Relaxed surfaces of PbGe15Be8Zn8N32 (P-4)

Miller indices refer to the conventional cell with roughly a = 8.8 Å, c = 8.8 Å. A slab's termination, or an adsorbate's site, needn't be the most stable one. Unless it was free, the lattice is the bulk crystal's, which may come from another functional.

A (110) slab (16 Be, 30 Ge, 64 N, 2 Pb and 16 Zn atoms), relaxed in r2SCAN with the first 63 atoms held:
128
Lattice="8.6896 0 0 0 12.377 0 0 0 25.4018" pbc="T T F"
Zn 2.215 1.562 10.325
Ge 6.475 1.575 10.301
N 3.349 3.2 10.313
N 7.677 6.276 10.336
N 3.382 9.343 10.289
Ge 2.215 10.779 10.324
Zn 6.475 10.802 10.337
N 7.68 3.003 10.39
Ge 2.175 4.645 10.358
Zn 6.514 4.642 10.355
N 3.334 6.102 10.401
Zn 2.176 7.733 10.353
Ge 6.515 7.73 10.356
N 7.678 9.189 10.394
N 3.337 12.273 10.39
N 5.353 1.51 11.796
N 1.012 4.625 11.812
N 5.356 7.687 11.813
N 1.14 10.571 11.811
Pb 0 0 11.9
Be 4.345 0 11.9
Ge 4.351 3.107 11.9
Be 0.028 3.152 11.909
Ge 0 6.189 11.9
Be 4.345 6.189 11.9
Be 0.028 9.225 11.89
Ge 4.351 9.27 11.899
N 1.14 1.806 11.988
N 5.356 4.69 11.986
N 1.012 7.752 11.987
N 5.353 10.867 12.003
N 3.337 0.104 13.41
N 7.678 3.188 13.405
Zn 2.176 4.644 13.446
Ge 6.515 4.647 13.444
N 3.334 6.275 13.399
Ge 2.175 7.732 13.441
Zn 6.514 7.735 13.444
N 7.68 9.374 13.409
Ge 2.215 1.598 13.475
Zn 6.475 1.575 13.462
N 3.382 3.034 13.511
N 7.677 6.101 13.463
N 3.349 9.177 13.486
Zn 2.215 10.815 13.474
Ge 6.475 10.802 13.498
N 7.55 12.289 13.706
N 1.009 1.51 14.903
N 5.341 4.602 14.888
Be 8.661 6.198 14.936
N 1.012 7.694 14.9
N 5.308 10.766 14.934
Ge 4.338 0 15.007
Be 4.366 3.094 14.994
Ge 8.685 3.094 14.994
Ge 4.338 6.189 14.981
Ge 0.004 9.283 14.994
Be 4.324 9.283 14.994
N 5.341 1.587 15.1
N 1.009 4.679 15.085
N 5.308 7.8 15.054
N 1.012 10.871 15.088
Be 8.661 12.368 15.052
N 7.697 12.33 7.214
N 3.28 0.083 7.273
Zn 6.665 1.527 7.349
N 3.337 3.065 7.298
N 7.639 3.172 7.296
N 7.717 6.141 7.325
N 3.291 6.271 7.299
N 3.349 9.237 7.307
N 7.644 9.364 7.293
Zn 2.31 4.638 7.377
Zn 6.69 7.716 7.378
Zn 2.321 10.814 7.362
Ge 2.4 1.615 7.484
Ge 6.759 4.703 7.505
Ge 2.401 7.796 7.505
Ge 6.749 10.894 7.468
N 5.312 10.78 8.622
Be 8.667 0.007 8.671
N 0.974 1.496 8.652
Be 4.339 3.105 8.718
N 5.323 4.596 8.657
N 0.975 7.689 8.674
Be 4.361 9.268 8.725
Ge 4.346 0.003 8.78
N 5.303 1.614 8.839
Ge 0.01 3.095 8.805
Be 0.007 6.184 8.757
Ge 4.352 6.191 8.807
Ge 0.006 9.288 8.807
N 0.995 4.684 8.895
N 5.353 7.769 8.877
N 0.996 10.873 8.885
N 7.55 0.087 10.087
N 3.307 3.163 16.447
N 7.645 6.291 16.41
N 7.618 0.048 16.534
Ge 6.514 7.721 16.528
N 7.61 9.235 16.52
N 3.261 9.308 16.485
Zn 2.174 1.546 16.649
Ge 6.514 1.537 16.586
N 7.675 2.988 16.58
Ge 2.127 4.632 16.609
Zn 6.558 4.654 16.613
N 3.306 6.101 16.567
Zn 2.068 7.664 16.64
Ge 2.174 10.803 16.575
N 3.311 12.281 16.58
Zn 6.456 10.842 16.651
Be 0.097 9.327 17.739
Be 0.257 2.957 17.815
Ge 4.546 3.16 17.821
Be 4.531 6.149 17.77
Ge 4.543 9.324 17.834
Be 4.511 12.343 17.827
Ge 0.198 0.019 17.886
N 0.66 7.835 17.949
N 5.299 1.498 17.999
N 1.048 4.37 18.023
N 5.321 7.68 17.973
N 0.955 10.746 17.993
N 5.267 4.731 18.186
N 5.207 10.903 18.245
N 0.94 1.546 18.265
Pb 8.406 5.962 18.866

A (101) slab (16 Be, 30 Ge, 64 N, 2 Pb and 16 Zn atoms), relaxed in r2SCAN with the first 64 atoms held:
128
Lattice="8.7519 0 0 0 12.333 0 0 0 25.4336" pbc="T T F"
N 3.285 9.148 10.28
N 7.611 9.188 10.304
N 7.412 12.304 10.307
Be 2.222 1.518 10.416
Be 6.516 1.469 10.386
N 3.332 2.902 10.429
N 7.696 2.887 10.439
Zn 6.562 4.549 10.433
Zn 2.19 4.551 10.431
Ge 2.197 7.62 10.432
Ge 6.555 7.629 10.441
Ge 2.244 10.673 10.411
Ge 6.508 10.696 10.388
N 3.377 6.162 10.464
N 7.746 6.175 10.519
N 3.191 12.283 10.511
N 1.215 1.666 11.836
N 5.433 1.469 11.851
Ge 4.374 3.001 11.969
Ge 0.016 3.065 11.962
N 5.375 4.57 12.044
Be 0 6.093 11.986
Be 4.376 6.078 11.971
N 1.141 7.483 11.98
N 5.497 7.499 11.985
Zn 8.743 9.11 11.963
Zn 4.377 9.158 11.971
N 1.34 10.58 12.019
N 5.561 10.785 11.999
Pb 0 12.245 11.971
Ge 4.376 12.248 11.974
N 1.006 4.626 12.057
N 3.255 6.082 13.393
N 7.611 6.077 13.376
Zn 2.218 1.466 13.55
Zn 6.534 1.479 13.537
N 3.385 3.081 13.544
N 7.758 3.072 13.535
Ge 2.197 4.537 13.511
Ge 6.555 4.528 13.502
Ge 2.194 7.609 13.51
Ge 6.558 7.606 13.513
Be 2.236 10.648 13.517
N 3.319 12.113 13.527
N 3.209 9.167 13.601
N 7.562 9.177 13.592
Be 6.529 10.678 13.567
N 7.537 12.097 13.724
N 1.056 10.691 14.936
Be 4.376 2.958 15.04
N 5.467 4.365 15.029
Zn 0.009 6.048 15.003
N 5.42 10.681 14.951
N 0.994 1.453 15.143
Be 0 2.973 15.055
N 1.141 4.389 15.07
Zn 4.375 6.056 15.051
N 1.19 7.677 15.081
N 5.543 7.686 15.072
Ge 0 9.137 15.052
Ge 4.376 9.14 15.055
Ge 4.378 12.22 15.06
Ge 8.736 12.213 15.124
N 5.367 1.462 15.152
N 7.429 12.291 7.097
N 3.082 12.29 7.155
N 3.436 9.262 7.308
N 7.84 9.292 7.34
N 3.182 3.082 7.436
N 7.577 3.069 7.444
Zn 2.398 7.647 7.443
Zn 6.819 7.66 7.45
N 3.175 5.924 7.463
N 7.572 5.927 7.481
Ge 2.403 10.639 7.533
Ge 6.764 10.647 7.522
Ge 2.348 1.519 7.58
Ge 6.715 1.517 7.567
Be 2.359 4.569 7.686
Be 6.76 4.565 7.686
N 1.046 4.56 8.781
N 5.435 4.569 8.758
Ge 4.351 6.12 8.815
Be 4.389 9.123 8.82
N 5.43 10.589 8.832
Zn 8.739 12.238 8.788
N 1.113 1.537 8.912
N 5.466 1.56 8.883
Ge 0.002 3.052 8.89
Ge 4.374 3.077 8.87
Ge 8.72 6.118 8.857
N 5.39 7.677 8.928
Be 0.015 9.151 8.851
N 1.106 10.614 8.887
Zn 4.363 12.252 8.854
N 0.997 7.686 8.952
N 3.241 2.967 16.484
N 7.605 2.969 16.526
Be 6.647 7.567 16.54
Ge 2.195 1.406 16.642
Ge 6.565 4.52 16.565
N 7.486 6.094 16.567
Be 2.192 7.597 16.623
N 3.296 8.986 16.579
N 7.693 8.981 16.607
N 3.355 12.267 16.616
Ge 6.54 1.41 16.666
Ge 2.146 4.487 16.66
N 3.138 6.097 16.682
Zn 6.566 10.645 16.744
Zn 2.189 10.673 16.716
N 7.703 12.275 16.679
Ge 4.556 6.117 17.836
Ge 0.285 9.179 17.927
Ge 4.545 9.159 17.933
Be 0.19 12.182 17.884
Be 4.571 12.164 17.881
N 1.07 1.191 18.045
Zn 0.206 2.858 18.015
Zn 4.531 2.891 18.007
N 5.408 1.223 18.077
N 5.444 4.59 18.082
N 5.489 7.62 18.074
N 1.292 7.737 18.088
N 1.252 4.414 18.236
N 0.872 10.78 18.233
N 5.224 10.721 18.255
Pb 8.65 6.103 18.617

A (111) slab (24 Be, 45 Ge, 96 N, 3 Pb and 24 Zn atoms), relaxed in r2SCAN with the first 64 atoms held:
192
Lattice="12.333 0 0 6.1225 10.7061 0 0 0 27.7901" pbc="T T F"
Zn 3.223 0.049 12.253
Be 6.24 0.043 12.277
Pb 0.088 0.051 12.265
Ge 9.268 0.07 12.267
Ge 4.713 2.734 12.272
Zn 7.782 2.729 12.268
Ge 1.66 2.784 12.282
Be 10.815 2.764 12.274
Be 3.164 5.413 12.253
Ge 6.236 5.402 12.271
Ge 9.316 5.404 12.265
Zn 12.4 5.406 12.261
Zn 4.644 8.042 12.267
Be 7.777 8.022 12.289
Ge 10.849 8.076 12.261
Ge 13.928 8.079 12.251
N 3.185 3.71 12.774
N 7.774 6.317 12.781
N 12.379 9.015 12.756
N 7.708 0.824 12.915
N 4.85 0.979 12.929
N 10.667 1.122 12.854
N 12.383 3.501 12.909
N 9.431 3.664 12.924
N 4.661 6.158 12.915
N 14.09 6.311 12.873
N 9.279 8.851 12.905
N 6.171 3.68 12.978
N 10.77 6.349 12.951
N 6.358 8.755 12.998
N 15.383 9.044 12.971
N 1.753 1.119 13.075
Be 10.864 6.291 14.722
Ge 13.97 6.283 14.719
Zn 12.408 9.018 14.749
Be 1.685 0.988 14.816
Ge 4.724 0.958 14.787
Ge 7.796 0.96 14.789
Zn 10.867 0.956 14.833
Zn 3.175 3.63 14.786
Be 6.255 3.628 14.786
Ge 9.332 3.629 14.782
Ge 12.418 3.627 14.788
Ge 4.704 6.291 14.789
Zn 7.784 6.301 14.787
Ge 6.243 8.928 14.833
Ge 9.319 8.983 14.783
Be 15.482 8.981 14.786
N 12.362 7.069 15.173
N 6.251 1.893 15.301
N 10.864 4.561 15.296
N 15.478 7.233 15.286
N 7.764 9.913 15.297
N 3.166 1.736 15.445
N 12.553 1.868 15.449
N 7.763 4.403 15.42
N 4.834 4.537 15.443
N 9.446 7.225 15.445
N 17.003 9.743 15.431
N 9.252 1.913 15.5
N 13.881 4.581 15.491
N 6.159 7.22 15.539
N 10.778 9.939 15.493
N 14.066 9.906 15.455
Pb 6.195 3.542 6.522
Ge 1.79 0.917 6.818
Ge 15.413 8.906 6.813
Ge 3.017 3.596 6.948
Ge 11.009 6.252 6.862
Ge 12.293 8.923 6.929
Zn 6.198 8.976 7.437
Zn 4.616 0.893 7.51
Ge 10.867 0.929 7.549
Zn 9.324 3.611 7.498
Zn 13.873 6.28 7.479
Be 7.75 0.762 7.635
N 12.358 1.907 7.554
Be 12.383 3.594 7.597
N 4.524 4.601 7.634
Be 4.595 6.216 7.612
Ge 7.78 6.312 7.593
N 9.286 7.257 7.614
Be 9.32 8.93 7.58
N 13.893 9.84 7.649
N 7.911 9.804 7.787
N 16.888 9.885 7.85
N 6.376 1.663 7.872
N 9.234 1.683 7.89
N 13.828 4.362 7.906
N 10.994 4.475 7.882
N 7.745 4.584 7.947
N 6.127 7.056 7.891
N 15.579 7.181 7.862
N 10.759 9.692 7.914
N 3.03 1.903 7.959
N 12.269 7.245 7.956
Zn 4.677 4.461 9.618
Zn 13.888 9.81 9.644
Ge 6.219 1.823 9.719
Be 3.139 1.852 9.708
Zn 12.451 1.86 9.678
Ge 10.872 4.539 9.747
Zn 9.333 7.176 9.742
Be 12.364 7.198 9.7
Ge 15.438 7.195 9.725
Be 16.964 9.843 9.709
Ge 7.783 9.871 9.653
Ge 9.306 1.85 9.845
Be 7.756 4.508 9.779
Ge 13.96 4.517 9.769
Ge 6.193 7.208 9.846
Ge 10.859 9.852 9.772
N 6.147 10.628 10.093
N 7.749 2.781 10.249
N 3.151 0.089 10.253
N 12.391 5.453 10.27
N 16.971 8.145 10.251
N 9.436 0.071 10.391
N 4.667 2.611 10.377
N 1.726 2.75 10.41
N 9.275 5.282 10.374
N 6.33 5.429 10.394
N 15.425 5.464 10.443
N 13.885 7.964 10.375
N 7.683 8.149 10.445
N 10.95 8.089 10.4
N 6.185 0.101 10.471
N 10.797 2.788 10.452
Ge 3.158 1.79 17.323
Be 9.381 1.872 17.309
Ge 12.424 1.926 17.282
Be 14.016 4.444 17.329
Ge 7.754 4.473 17.305
Ge 4.701 4.601 17.276
Pb 12.424 7.077 17.326
Be 6.252 7.214 17.324
Ge 9.265 7.316 17.273
Ge 16.989 9.829 17.321
Be 10.857 9.934 17.318
Ge 13.944 10.016 17.302
Zn 6.285 1.924 17.442
Zn 15.57 7.243 17.425
Zn 7.784 9.948 17.449
Zn 10.845 4.534 17.462
N 9.385 0.129 17.792
N 1.657 2.72 17.81
N 6.251 5.431 17.805
N 6.239 0.009 17.873
N 10.854 2.632 17.872
N 3.13 5.335 17.851
N 7.702 8.027 17.863
N 10.722 8.253 17.886
N 3.388 0.091 17.976
N 8.015 2.77 17.965
N 4.904 8.122 17.986
N 12.198 0.233 18.122
N 4.467 2.922 18.129
N 12.647 5.125 18.074
N 9.076 5.615 18.109
N 13.849 8.404 18.302
N 11.677 0.519 19.568
N 3.933 3.225 19.576
N 8.548 5.9 19.562
Ge 3.454 5.208 19.743
Ge 8.053 7.875 19.741
N 13.164 8.643 19.656
Ge 11.188 2.51 19.763
Ge 12.687 10.592 19.773
Zn 1.949 2.421 19.912
Ge 8.107 2.568 19.928
Zn 6.552 5.114 19.88
Zn 11.154 7.798 19.92
Zn 15.787 10.47 19.885
Ge 9.604 10.59 19.928
Ge 12.721 5.152 20.024
Ge 4.99 7.904 19.962
N 8.069 0.774 20.284
Be 9.835 5.05 20.336
N 4.946 6.104 20.282
N 9.542 8.787 20.301
N 5.061 0.687 20.439
Be 5.208 2.368 20.352
N 6.542 3.28 20.445
N 9.694 3.365 20.412
N 12.668 3.36 20.397
N 11.17 5.959 20.431
N 14.296 6.022 20.439
Be 14.443 7.723 20.383
Be 6.726 10.366 20.372
N 1.925 0.579 20.482
N 15.778 8.643 20.482
N 6.58 8.686 20.454

A (112) slab (24 Be, 45 Ge, 96 N, 3 Pb and 24 Zn atoms), relaxed in r2SCAN with the first 64 atoms held:
192
Lattice="12.377 0 0 0 15.1228 0 0 0 24.2495" pbc="T T F"
N 6.102 5.682 10.8
N 12.273 5.674 10.808
Be 0 7.49 10.766
Ge 3.107 7.493 10.771
Be 6.189 7.49 10.766
Ge 9.27 7.493 10.771
N 0.087 13.19 10.836
N 3 13.237 10.803
N 9.192 13.236 10.808
Ge 0 15.051 10.766
Be 3.036 15.059 10.794
Pb 6.189 15.051 10.766
Be 9.341 15.075 10.784
N 3.2 5.619 10.863
N 9.343 5.618 10.904
N 6.277 12.918 10.871
N 1.563 0.581 11.544
N 4.69 8.142 11.544
N 10.867 8.154 11.532
N 10.814 0.438 11.645
N 7.995 0.655 11.648
N 7.687 8 11.643
Zn 1.575 9.992 11.611
Ge 10.802 10.022 11.591
N 4.382 0.511 11.75
Ge 1.544 2.439 11.66
Zn 10.832 2.444 11.658
Zn 4.626 2.49 11.674
Ge 7.787 2.49 11.673
N 1.51 7.984 11.651
Ge 4.647 10 11.655
Zn 7.735 10 11.654
N 12.289 10.809 12.351
Ge 0 4.943 12.546
Be 3.094 4.945 12.527
Ge 6.188 4.964 12.531
Ge 3.094 12.516 12.541
Ge 9.283 12.521 12.547
Be 12.368 12.55 12.488
N 0.087 3.07 12.633
N 6.292 3.081 12.629
N 2.988 3.151 12.595
N 9.222 3.19 12.608
Be 9.283 4.969 12.561
N 3.188 10.637 12.629
N 9.374 10.642 12.628
N 6.101 10.684 12.595
Be 6.198 12.455 12.554
N 1.611 5.56 13.297
N 7.775 5.616 13.298
N 4.679 13.173 13.317
N 10.871 13.177 13.318
N 10.79 5.442 13.42
N 4.577 5.461 13.367
Ge 1.575 7.405 13.428
Zn 10.802 7.435 13.407
Zn 4.642 7.472 13.429
Ge 7.73 7.473 13.429
N 1.51 13.024 13.422
N 7.694 13.023 13.426
Zn 1.545 15.036 13.435
Ge 10.833 15.039 13.431
Ge 4.59 15.034 13.484
Zn 7.751 15.035 13.484
Pb 0.076 5.23 6.469
Ge 6.293 5.159 6.832
Ge 3.193 12.69 6.814
Ge 9.406 12.71 6.8
N 1.548 3.046 6.86
N 2.551 3.426 7.378
N 8.408 3.47 7.532
N 4.098 10.89 7.543
N 10.32 10.898 7.465
N 5.34 11.013 7.535
N 11.556 11.031 7.483
N 7.16 3.395 7.569
Be 3.101 5.111 7.614
Be 9.099 5.113 7.602
Be 6.064 12.65 7.58
Be 12.257 12.679 7.568
Ge 4.63 0.23 7.727
Ge 10.86 0.258 7.807
Ge 7.778 7.82 7.817
N 1.716 5.826 7.932
N 7.74 5.913 7.915
Ge 1.601 7.722 7.866
N 4.682 13.452 7.894
N 10.87 13.461 7.895
N 4.645 5.474 8.033
N 10.65 5.472 8.034
N 7.66 13 8.013
N 1.468 13.054 8.003
Zn 7.768 14.96 8.214
Zn 4.673 7.422 8.316
Zn 10.835 7.407 8.323
Zn 1.551 15.011 8.288
N 6.159 0.819 8.706
N 12.314 0.706 9.045
Ge 9.221 2.398 9.045
Be 6.322 2.475 8.99
N 9.238 8.246 9.036
N 3.054 8.259 9.021
Ge 12.347 9.969 9.019
N 3.204 0.582 9.066
N 9.368 0.576 9.072
Ge 3.107 2.397 9.091
N 0.103 8.132 9.068
N 6.29 8.147 9.075
Be 9.373 9.935 9.084
Be 3.211 9.964 9.075
Ge 6.157 9.963 9.055
Be 12.361 2.334 9.343
N 7.826 10.624 9.636
N 1.619 10.673 9.613
N 4.722 3.122 9.696
N 10.867 3.113 9.676
Zn 1.527 5.08 9.825
Zn 7.717 5.119 9.839
Ge 1.555 12.54 9.842
Ge 7.777 12.476 9.847
Zn 4.598 12.614 9.821
Zn 10.807 12.668 9.816
N 1.49 3.015 9.872
N 7.707 3.037 9.941
Ge 4.668 4.985 9.876
Ge 10.806 4.989 9.87
N 4.603 10.562 9.93
N 10.773 10.589 9.864
N 9.379 0.634 14.233
N 6.26 8.17 14.213
Ge 3.055 2.439 14.333
Be 6.218 2.371 14.318
Ge 9.301 2.446 14.295
Be 12.353 2.38 14.303
N 9.184 8.181 14.347
Ge 6.195 9.981 14.295
Be 9.197 9.965 14.33
N 3.14 0.597 14.392
N 6.081 0.617 14.358
N 12.283 0.615 14.364
N 0.07 7.875 14.386
N 2.996 8.179 14.362
Be 3.173 9.947 14.367
Pb 12.348 10.012 14.377
N 4.66 3.139 15.084
N 10.885 3.098 15.114
N 7.743 10.663 15.119
N 1.48 2.948 15.18
N 7.694 2.855 15.203
Ge 4.639 5.023 15.208
Ge 10.836 4.977 15.24
N 4.626 10.422 15.224
Zn 1.5 4.931 15.29
Zn 7.676 4.867 15.326
N 10.533 10.593 15.323
N 1.832 10.769 15.272
Zn 4.604 12.426 15.349
Ge 1.617 12.629 15.267
Ge 7.734 12.553 15.26
Zn 10.758 12.567 15.344
N 3.148 5.578 16.047
N 12.301 5.744 15.961
N 3.082 13.392 15.958
N 9.343 5.54 16.063
N 6.097 5.646 16.059
N 0.089 13.115 16.092
N 6.238 13.144 16.067
N 9.16 13.246 16.113
Ge 9.229 7.336 16.153
Ge 3.057 7.378 16.198
Ge 6.157 14.947 16.219
Ge 12.335 14.914 16.19
Be 12.358 7.371 16.315
Be 3.101 14.993 16.328
Zn 4.663 2.133 16.654
Be 6.128 7.13 16.702
N 1.561 0.55 16.829
Zn 10.778 2.173 16.846
N 10.83 8.114 16.788
Zn 1.665 9.688 16.783
Be 9.222 14.72 16.759
Ge 8.233 2.138 16.892
Ge 1.035 2.266 16.869
N 7.635 7.84 16.941
Ge 5.149 9.676 16.904
Zn 7.645 9.732 16.866
N 10.739 0.291 16.983
N 4.596 0.368 17.031
N 7.742 0.428 16.971
N 1.477 7.9 17.008
N 4.643 7.969 16.957
Ge 10.219 9.798 16.976
